Relaxed structures: C2/c ZrMo2O8(001) on Pnma Bi2S3(100)

2 cells of ZrMo2O8(001) on 2 of Bi2S3(100), with [010] along [010]; the film is strained by +1.5% and −3.3% in the plane and +1.2% along its normal. The learned potential PET-MAD placed the film on the substrate, for up to three pairs of terminations. DFT then relaxed up to 6 Å on each side of the interface, with the rest of the substrate held and the rest of the film rigid, and the same atoms of each slab alone.

The interface (32 Bi, 24 Mo, 96 O, 48 S and 12 Zr atoms), relaxed in r2SCAN+rVV10:
212
Lattice="7.9724 0 0 0 11.1017 0 0 0 56" pbc="T T F"
S 0.989 2.112 6.967
S 4.975 2.112 6.967
Bi 2.981 0.486 7.725
Bi 6.967 0.486 7.725
S 2.98 5.05 7.925
S 6.966 5.05 7.925
S 0.99 9.658 8.945
S 4.976 9.658 8.945
Bi 0.987 3.841 9.139
Bi 4.973 3.841 9.139
Bi 2.984 7.551 9.713
Bi 6.97 7.551 9.713
S 2.982 1.465 10.069
S 6.968 1.465 10.069
S 0.989 6.193 10.894
S 4.975 6.193 10.894
Bi 0.99 10.809 11.3
Bi 4.976 10.809 11.3
S 2.984 9.006 11.944
S 6.97 9.006 11.944
S 0.997 3.408 12.758
S 4.983 3.408 12.758
Bi 2.99 5.189 13.372
Bi 6.976 5.189 13.372
S 2.99 0.631 13.808
S 6.976 0.631 13.808
S 0.997 6.979 14.64
S 4.983 6.979 14.64
Bi 0.997 1.936 15.031
Bi 4.983 1.936 15.031
Bi 2.99 9.166 15.363
Bi 6.976 9.166 15.363
S 2.99 4.123 15.754
S 6.976 4.123 15.754
S 0.997 10.471 16.585
S 4.983 10.471 16.585
Bi 0.997 5.913 17.022
Bi 4.983 5.913 17.022
S 2.99 7.694 17.635
S 6.976 7.694 17.635
S 0.997 2.143 18.448
S 4.983 2.143 18.448
Bi 2.99 0.362 19.061
Bi 6.976 0.362 19.061
S 2.99 4.92 19.498
S 6.976 4.92 19.498
S 0.997 9.674 20.33
S 4.983 9.674 20.33
Bi 0.997 3.615 20.721
Bi 4.983 3.615 20.721
Bi 2.99 7.487 21.052
Bi 6.976 7.487 21.052
S 2.99 1.428 21.443
S 6.976 1.428 21.443
S 0.997 6.182 22.275
S 4.983 6.182 22.275
Bi 0.997 10.739 22.712
Bi 4.983 10.739 22.712
S 2.99 8.958 23.325
S 6.976 8.958 23.325
S 1.043 3.452 24.111
S 5.021 3.478 24.154
Bi 3.033 5.291 24.786
Bi 7.029 5.298 24.755
S 3.063 0.623 25.221
S 6.978 0.677 25.178
S 5.012 6.983 25.997
S 1.04 7.101 25.997
Bi 1.017 2.014 26.329
Bi 5.024 2.042 26.387
Bi 6.965 9.355 26.919
Bi 3.019 9.463 26.979
S 3.009 4.122 27.13
S 7.064 4.121 27.115
S 0.974 10.612 28.11
Bi 5.075 5.939 28.34
S 5.004 10.652 28.257
Bi 0.974 6.031 28.356
S 6.959 7.696 29.013
S 3.137 7.593 29.106
O 6.398 1.372 30.45
O 6.567 4.235 30.81
O 0.935 6.497 30.801
O 2.383 9.716 30.816
O 3.852 4.224 31.208
O 7.612 9.892 31.321
Mo 5.451 0.229 31.517
O 1.039 1.129 31.506
O 4.984 6.66 31.462
O 5.004 9.55 31.635
O 3.944 0.949 31.703
O 1.093 3.874 31.848
Zr 3.53 8.186 31.817
Zr 7.478 2.543 31.859
Mo 5.238 4.919 31.866
Mo 1.139 10.484 31.862
Mo 1 5.623 32.28
O 6.421 0.833 32.934
O 2.527 6.506 32.921
O 7.449 5.866 33.025
O 6.004 3.439 33.059
O 2.11 9.136 33.078
O 4.694 5.227 33.777
O 0.683 10.803 33.793
O 0.265 2.354 33.949
O 4.327 7.942 33.895
O 3.015 2.3 34.448
O 7.091 8.046 34.457
O 1.741 4.737 34.619
O 5.66 10.328 34.773
Zr 7.198 0.64 35.022
Mo 1.605 2.992 35.045
Mo 5.589 3.833 34.952
Zr 3.26 6.216 34.982
Mo 1.611 9.403 34.958
Mo 5.613 8.584 35.052
O 1.744 7.657 35.25
O 5.689 2.094 35.276
O 7.043 4.43 35.554
O 3.043 10.026 35.58
O 4.244 4.509 36.045
O 0.258 10.06 36.045
O 0.685 1.645 36.214
O 4.671 7.196 36.214
O 2.068 3.323 36.965
O 6.055 8.874 36.965
O 6.493 0.453 37.125
O 2.506 6.004 37.125
O 3.733 0.515 37.61
O 7.72 6.066 37.61
O 5.051 2.864 37.951
O 1.064 8.415 37.951
Mo 1.157 1.937 38.132
Mo 5.144 7.488 38.132
Mo 5.165 1.116 38.24
Zr 3.507 4.278 38.182
Mo 1.179 6.667 38.24
Zr 7.494 9.829 38.182
O 1.043 0.196 38.431
O 5.029 5.747 38.431
O 7.716 2.622 38.73
O 3.73 8.173 38.73
O 2.505 2.589 39.239
O 6.492 8.139 39.239
O 2.081 5.269 39.401
O 6.067 10.819 39.401
O 4.685 1.404 40.16
O 0.699 6.955 40.16
O 4.246 4.077 40.318
O 0.26 9.628 40.318
O 7.003 4.039 40.839
O 3.017 9.59 40.839
O 1.724 0.915 41.124
O 5.71 6.466 41.124
Mo 1.594 5.549 41.321
Mo 5.58 11.1 41.321
Zr 3.248 2.385 41.373
Mo 5.59 4.727 41.431
Zr 7.235 7.936 41.373
Mo 1.604 10.278 41.431
O 1.701 3.8 41.604
O 5.687 9.35 41.604
O 7.008 0.589 41.967
O 3.022 6.14 41.967
O 4.244 0.658 42.429
O 0.258 6.209 42.429
O 4.671 3.345 42.598
O 0.685 8.896 42.598
O 6.055 5.022 43.349
O 2.068 10.573 43.349
O 2.506 2.153 43.509
O 6.493 7.704 43.509
O 7.689 2.106 44.016
O 3.702 7.656 44.016
O 0.995 4.507 44.288
O 4.981 10.058 44.288
Zr 3.505 0.457 44.542
Mo 5.128 3.673 44.534
Zr 7.491 6.008 44.542
Mo 1.141 9.224 44.534
Mo 1.141 2.768 44.607
Mo 5.128 8.319 44.607
O 5.011 1.931 44.833
O 1.025 7.482 44.833
O 3.697 4.328 45.124
O 7.683 9.879 45.124
O 6.457 4.258 45.677
O 2.471 9.809 45.677
O 2.046 1.371 45.785
O 6.032 6.922 45.785
O 0.701 3.096 46.504
O 4.687 8.647 46.504
O 4.295 0.222 46.557
O 0.308 5.773 46.557
O 7.013 0.254 47.434
O 3.026 5.805 47.434
Mo 1.655 1.749 47.745
Mo 5.641 7.3 47.745
Mo 5.487 0.89 47.789
Zr 7.352 4.109 47.754
Mo 1.501 6.441 47.789
Zr 3.366 9.66 47.754
O 5.837 2.662 48.003
O 1.851 8.213 48.003
O 1.903 0.016 48.186
O 3.132 2.441 48.171
O 5.889 5.567 48.186
O 7.118 7.992 48.171
O 0.446 2.553 48.823
O 4.432 8.103 48.823
O 0.731 5.391 49.016
O 4.717 10.942 49.016

The strained slab of C2/c ZrMo2O8(001) alone (24 Mo, 96 O and 12 Zr atoms), relaxed in r2SCAN+rVV10:
132
Lattice="7.9724 0 0 0 11.1017 0 0 0 32" pbc="T T F"
O 5.981 1.269 6.773
O 1.995 6.817 6.774
O 6.3 4.104 6.955
O 2.312 9.652 6.954
O 0.846 1.086 7.586
O 3.629 4.205 7.637
O 4.835 6.64 7.587
O 7.612 9.752 7.633
O 0.911 4.005 7.794
O 4.895 9.559 7.795
Mo 5.229 0.227 8.008
Zr 7.388 2.551 8.022
Mo 5.105 4.91 8.043
Mo 1.246 5.774 8.009
Zr 3.401 8.102 8.022
Mo 1.115 10.457 8.041
O 3.69 0.832 8.367
O 7.679 6.378 8.37
O 6.425 0.906 9.23
O 2.442 6.455 9.23
O 6.071 3.572 9.275
O 2.081 9.12 9.274
O 4.72 5.305 9.995
O 0.728 10.852 9.992
O 0.316 2.406 10.092
O 4.301 7.959 10.092
O 3.075 2.349 10.681
O 7.061 7.903 10.679
O 1.756 4.737 10.938
O 5.741 10.29 10.939
Zr 7.225 0.667 11.233
Mo 1.63 2.995 11.247
Mo 5.624 3.909 11.167
Zr 3.239 6.218 11.233
Mo 5.615 8.547 11.247
Mo 1.635 9.459 11.166
O 5.77 2.172 11.497
O 1.783 7.722 11.497
O 3.071 10.11 11.746
O 7.06 4.557 11.75
O 4.256 4.524 12.26
O 0.27 10.075 12.26
O 0.697 1.66 12.429
O 4.683 7.211 12.429
O 2.081 3.338 13.18
O 6.067 8.888 13.18
O 6.505 0.468 13.34
O 2.519 6.019 13.34
O 3.746 0.529 13.824
O 7.732 6.08 13.824
O 5.063 2.879 14.166
O 1.076 8.43 14.166
Mo 1.17 1.952 14.347
Mo 5.156 7.503 14.347
Zr 3.519 4.293 14.396
Zr 7.506 9.844 14.396
Mo 5.177 1.131 14.455
Mo 1.191 6.681 14.455
O 1.055 0.211 14.646
O 5.041 5.762 14.646
O 7.728 2.636 14.945
O 3.742 8.187 14.945
O 2.518 2.603 15.454
O 6.504 8.154 15.454
O 2.093 5.283 15.616
O 6.079 10.834 15.616
O 4.698 1.418 16.375
O 0.712 6.969 16.375
O 4.258 4.092 16.533
O 0.272 9.643 16.533
O 7.016 4.054 17.054
O 3.029 9.605 17.054
O 1.736 0.929 17.338
O 5.722 6.48 17.338
Mo 5.592 0.013 17.536
Mo 1.606 5.563 17.536
Zr 3.261 2.4 17.587
Mo 5.603 4.742 17.646
Zr 7.247 7.95 17.587
Mo 1.617 10.293 17.646
O 1.713 3.814 17.819
O 5.699 9.365 17.819
O 7.02 0.604 18.182
O 3.034 6.155 18.182
O 4.256 0.673 18.644
O 0.27 6.224 18.644
O 4.683 3.36 18.813
O 0.697 8.91 18.813
O 6.067 5.037 19.564
O 2.081 10.588 19.564
O 2.519 2.168 19.724
O 6.505 7.718 19.724
O 7.701 2.12 20.23
O 3.715 7.671 20.23
O 1.007 4.522 20.503
O 4.993 10.073 20.503
Mo 5.14 3.688 20.749
Mo 1.154 9.239 20.749
Zr 3.517 0.472 20.757
Mo 1.154 2.783 20.822
Zr 7.503 6.023 20.757
Mo 5.14 8.334 20.822
O 5.023 1.945 21.048
O 1.037 7.496 21.048
O 3.709 4.343 21.339
O 7.696 9.894 21.339
O 6.469 4.272 21.892
O 2.483 9.823 21.892
O 2.058 1.386 22
O 6.044 6.937 22
O 0.713 3.111 22.719
O 4.699 8.662 22.719
O 4.307 0.237 22.771
O 0.321 5.788 22.771
O 7.025 0.269 23.649
O 3.039 5.82 23.649
Mo 5.5 0.905 24.004
Mo 1.667 1.764 23.96
Zr 7.364 4.124 23.969
Mo 1.513 6.456 24.004
Mo 5.653 7.315 23.96
Zr 3.378 9.675 23.969
O 5.849 2.677 24.218
O 1.863 8.228 24.218
O 1.915 0.03 24.401
O 3.144 2.455 24.385
O 5.901 5.581 24.401
O 7.13 8.006 24.385
O 0.458 2.567 25.038
O 4.444 8.118 25.038
O 0.743 5.406 25.231
O 4.729 10.957 25.231
